Relaxed surfaces of LiMgB3C3 (P6322)

Miller indices refer to the conventional cell with roughly a = 4.8 Å, c = 7.2 Å. A slab's termination, or an adsorbate's site, needn't be the most stable one. Unless it was free, the lattice is the bulk crystal's, which may come from another functional.

A (0001) slab (24 B, 24 C, 8 Li and 8 Mg atoms), relaxed in r2SCAN:
64
Lattice="4.7415 0 0 0 8.2125 0 0 0 28.6449" pbc="T T F"
Mg 2.445 6.987 7.291
Li 2.439 3.945 7.421
C 1.586 5.469 8.801
C 1.596 0.021 8.919
B 0.795 1.387 8.902
B 0.797 4.078 8.881
B 3.193 5.463 8.894
B 0.795 6.865 8.874
C 3.973 6.853 8.945
B 3.21 0.025 8.993
C 1.615 2.741 8.973
B 3.216 2.73 9.003
C 3.963 4.112 8.971
C 3.978 1.371 9.063
Li 0.011 0.003 10.719
Mg 2.362 1.38 10.733
Li 2.383 4.09 10.718
Mg 0.001 5.461 10.698
B 1.577 0 12.529
B 3.953 1.364 12.546
B 1.584 2.74 12.548
C 0.795 4.105 12.53
B 3.949 4.105 12.528
B 1.584 5.469 12.508
C 3.161 5.47 12.506
C 0.79 6.846 12.505
B 3.954 6.846 12.508
C 3.166 8.211 12.535
C 0.788 1.364 12.553
C 3.16 2.74 12.557
Li 0.003 -0.001 14.326
Mg 4.734 2.736 14.335
Li 2.367 4.105 14.319
Mg 2.378 6.843 14.31
B 0.787 1.363 16.137
C 3.951 1.364 16.139
C 1.581 2.74 16.14
B 3.158 2.74 16.137
B 0.794 4.106 16.116
C 3.947 4.105 16.109
C 1.582 5.471 16.092
B 3.159 5.47 16.099
B 0.787 6.846 16.097
C 3.953 6.846 16.088
C 1.575 8.211 16.115
B 3.163 8.211 16.117
Mg 2.37 1.354 17.947
Li 2.359 4.11 17.925
Mg 0.009 5.486 17.912
Li 4.729 8.196 17.927
C 3.134 5.478 19.582
B 3.897 6.836 19.641
C 3.15 0.005 19.673
C 3.139 2.747 19.7
C 0.775 4.127 19.726
B 3.902 4.131 19.652
B 1.576 5.493 19.743
C 0.756 6.847 19.672
C 0.785 1.363 19.843
B 3.919 1.357 19.751
B 1.576 2.759 19.771
B 1.574 8.185 19.764
Li 4.673 8.051 21.224
Mg 4.667 2.881 21.354

A (0001) slab (12 B, 12 C, 4 Li and 4 Mg atoms), relaxed in r2SCAN with the first 16 atoms held:
32
Lattice="4.7415 0 0 -2.3707 4.1062 0 0 0 26.8543" pbc="T T F"
Li 0 0 10.741
Mg 2.371 1.369 10.741
B 1.576 0 12.532
C 3.165 0 12.532
B -0.788 1.365 12.532
C 0.788 1.365 12.532
C -1.583 2.741 12.532
B 1.583 2.741 12.532
Li 0 0 14.322
Mg 0 2.737 14.322
C 1.576 0 16.113
B 3.165 0 16.113
C -0.788 1.365 16.113
B 0.788 1.365 16.113
B -1.583 2.741 16.113
C 1.583 2.741 16.113
Mg 0 2.737 7.001
Li 0 0 7.351
C 1.574 0.001 8.908
B 0.789 1.373 8.912
C 3.954 1.362 8.908
B -1.576 2.736 8.912
C 1.585 2.743 8.908
B 0.787 4.103 8.912
Li 0 0 17.967
Mg 2.371 1.369 17.967
C 3.163 0.01 19.69
C 0.797 1.362 19.69
C 3.151 2.735 19.69
B -0.773 1.377 19.759
B 1.565 2.748 19.759
B -0.792 4.087 19.759
